Au3VTe4 (P-43m)

Au3VTe4 was modelled from Ag3VTe4 (P-43m; itself a constructed crystal) by replacing Ag by Au.

Method
Structure relaxed by r2SCAN in our DFT code. Also run on that structure: the hybrid HSE06 (VASP).

Computing times, on virtual CPUs of a shared AMD EPYC server
Method | k-points | One run
r2SCAN (our DFT code) | 4×4×4 | 28 s on 1 CPU
r2SCAN (VASP) | 4×4×4 | not given
TM (VASP) | 4×4×4 | not given
RS-DDH (VASP) | 2×2×2 | not given
HSE06 (VASP) | 2×2×2 | not given
PBEsol+DMFT (w2dynamics) | 6×6×6 | not given
One run is the wall time to compute the 8-atom cell from scratch, at fixed geometry with those k-points, plus any analysis of its bands, orbitals and charges, which differs between methods. One run of RS-DDH (VASP) leaves out the run for its permittivity. DMFT's k-points and times are for primitive cells, which can have fewer atoms, and one run covers its bands and all the iterations of its loop.

Spin-orbit coupling is left out of the properties listed below, though the crystal holds Te. For the thermal conductivity, force constants were fitted to randomly displaced supercells, with k-meshes of their own, for the phonons' Boltzmann equation with three-phonon, four-phonon and isotope scattering. The crystal is perfect, ordered and at its 0 K volume, and conduction and scattering by electrons are left out. With r2SCAN or PBEsol, half of about 90 measured crystals came within a fifth and nine in ten within a factor of 2, not counting the softest and most anharmonic, for which no value is given. A learned potential lacks long-range dipole forces, and is typically 10 to 25% from DFT.

Structure
data_Au3VTe4
_symmetry_space_group_name_H-M 'P-43m'
_symmetry_Int_Tables_number 215
_cell_length_a 6.252
_cell_length_b 6.252
_cell_length_c 6.252
_cell_angle_alpha 90
_cell_angle_beta 90
_cell_angle_gamma 90
loop_
_atom_site_label
_atom_site_fract_x
_atom_site_fract_y
_atom_site_fract_z
V1 0.5 0.5 0.5
Au1 0 0.5 0.5
Te1 0.2558 0.2558 0.2558

Properties
Band gap (eV): r2SCAN gives 0.65, HSE06 gives 0.97
Formation energy (eV/atom): r2SCAN gives −0.200
Volume per atom (Å³): r2SCAN gives 30.55
Mean lattice thermal conductivity at 300 K (W/(m K)): r2SCAN gives 2.04

In r2SCAN the gap is indirect; the valence edge is mainly Te p and Au d; the conduction edge is mainly V d. The machine-learned potential PET-OMAD-S+D3(BJ) disagrees on the mean lattice thermal conductivity at 300 K, giving 0.66 W/(m K). TM in the program VASP disagrees on the formation energy, giving −0.067 eV/atom. mBJ in the program VASP has no result, as it failed a test of convergence. Dynamical mean-field theory (PBEsol+DMFT in w2dynamics; U = 4.9 eV and J = 0.64 eV on V d; a static U of 2 eV on Te p) describes the paramagnet at 600 K. Such results depend on U and J, and a gap is typically 0.6 eV off. The paramagnet is an insulator, whose states are 9% V d just below the gap and 61% just above. It has a gap of about 0.3 eV and no large unscreened d moment.

Stability
At 0 K, r2SCAN finds no imaginary vibration at the zone centre, though the machine-learned potential PET-OMAD-S+D3(BJ) finds a vibration that is very soft or unstable.